Relaxed crystal structures

ScAlSF4 (P4/mmm), relaxed in r2SCAN:
{"group": "P4/mmm", "cell": {"a": 3.617, "c": 7.62}, "sites": [["Sc", "1a", 0, 0, 0], ["S", "1c", 0.5, 0.5, 0], ["Al", "1b", 0, 0, 0.5], ["F", "2e", 0, 0.5, 0.5], ["F", "2g", 0, 0, 0.264]]}

Sc2Al2S2F7 (I4/mmm), relaxed in r2SCAN:
{"group": "I4/mmm", "cell": {"a": 3.622, "c": 27.94}, "sites": [["F", "2a", 0, 0, 0], ["Al", "4e", 0, 0, 0.0642], ["F", "8g", 0, 0.5, 0.0642], ["F", "4e", 0, 0, 0.1285], ["Sc", "4e", 0, 0, 0.2009], ["S", "4e", 0, 0, 0.2962]]}

Lu2Al2S2F7 (I4/mmm), relaxed in r2SCAN:
{"group": "I4/mmm", "cell": {"a": 3.682, "c": 28.435}, "sites": [["F", "2a", 0, 0, 0], ["Al", "4e", 0, 0, 0.0629], ["F", "8g", 0, 0.5, 0.0628], ["F", "4e", 0, 0, 0.1257], ["Lu", "4e", 0, 0, 0.2005], ["S", "4e", 0, 0, 0.2978]]}

Al2Zr2S2F7 (I4/mmm), relaxed in r2SCAN:
{"group": "I4/mmm", "cell": {"a": 3.615, "c": 27.617}, "sites": [["F", "2a", 0, 0, 0], ["Al", "4e", 0, 0, 0.065], ["F", "8g", 0, 0.5, 0.065], ["F", "4e", 0, 0, 0.1299], ["Zr", "4e", 0, 0, 0.2079], ["S", "4e", 0, 0, 0.304]]}

Al2Zr2P2F7 (I4/mmm), relaxed in r2SCAN:
{"group": "I4/mmm", "cell": {"a": 3.65, "c": 28.162}, "sites": [["F", "2a", 0, 0, 0], ["Al", "4e", 0, 0, 0.0636], ["F", "8g", 0, 0.5, 0.0636], ["F", "4e", 0, 0, 0.1272], ["Zr", "4e", 0, 0, 0.2029], ["P", "4e", 0, 0, 0.2989]]}

Ba2LaSF5 (P4/nmm), relaxed in r2SCAN:
{"group": "P4/nmm", "origin": 2, "cell": {"a": 4.235, "c": 19.503}, "sites": [["F", "2a", 0.75, 0.25, 0], ["Ba", "2c", 0.25, 0.25, 0.082], ["F", "4f", 0.75, 0.25, 0.164], ["Ba", "2c", 0.25, 0.25, 0.7539], ["F", "4f", 0.75, 0.25, 0.3266], ["La", "2c", 0.25, 0.25, 0.4076], ["S", "2c", 0.25, 0.25, 0.5534]]}

Ba2AcSF5 (P4/nmm), relaxed in r2SCAN:
{"group": "P4/nmm", "origin": 2, "cell": {"a": 4.301, "c": 19.591}, "sites": [["F", "2a", 0.75, 0.25, 0], ["Ba", "2c", 0.25, 0.25, 0.0804], ["F", "4f", 0.75, 0.25, 0.1609], ["Ba", "2c", 0.25, 0.25, 0.7586], ["F", "4f", 0.75, 0.25, 0.3203], ["Ac", "2c", 0.25, 0.25, 0.404], ["S", "2c", 0.25, 0.25, 0.5564]]}

Ba2AcSF5 (P4/nmm), relaxed in SCAN:
{"group": "P4/nmm", "origin": 2, "cell": {"a": 4.288, "c": 19.534}, "sites": [["F", "2a", 0.75, 0.25, 0], ["Ba", "2c", 0.25, 0.25, 0.0806], ["F", "4f", 0.75, 0.25, 0.1612], ["Ba", "2c", 0.25, 0.25, 0.7583], ["F", "4f", 0.75, 0.25, 0.3208], ["Ac", "2c", 0.25, 0.25, 0.4043], ["S", "2c", 0.25, 0.25, 0.5559]]}

Sc2Al2S2F7 (I4/mmm), relaxed in SCAN:
{"group": "I4/mmm", "cell": {"a": 3.614, "c": 27.81}, "sites": [["F", "2a", 0, 0, 0], ["Al", "4e", 0, 0, 0.0644], ["F", "8g", 0, 0.5, 0.0644], ["F", "4e", 0, 0, 0.1287], ["Sc", "4e", 0, 0, 0.2014], ["S", "4e", 0, 0, 0.2968]]}

KLa3S2F6 (P4mm), relaxed in r2SCAN:
{"group": "P4mm", "cell": {"a": 4.084, "c": 13.192}, "sites": [["K", "1a", 0, 0, 0], ["F", "2c", 0.5, 0, 0.1453], ["La", "1b", 0.5, 0.5, 0.2406], ["F", "2c", 0.5, 0, 0.346], ["La", "1a", 0, 0, 0.4889], ["S", "1b", 0.5, 0.5, 0.5322], ["S", "1a", 0, 0, 0.6972], ["La", "1b", 0.5, 0.5, 0.7744], ["F", "2c", 0.5, 0, 0.8802]]}

KU2S2F4 (I4/mmm), relaxed in r2SCAN:
{"group": "I4/mmm", "cell": {"a": 3.901, "c": 20.613}, "sites": [["K", "2a", 0, 0, 0], ["F", "8g", 0, 0.5, 0.0871], ["U", "4e", 0, 0, 0.3441], ["S", "4e", 0, 0, 0.2035]]}
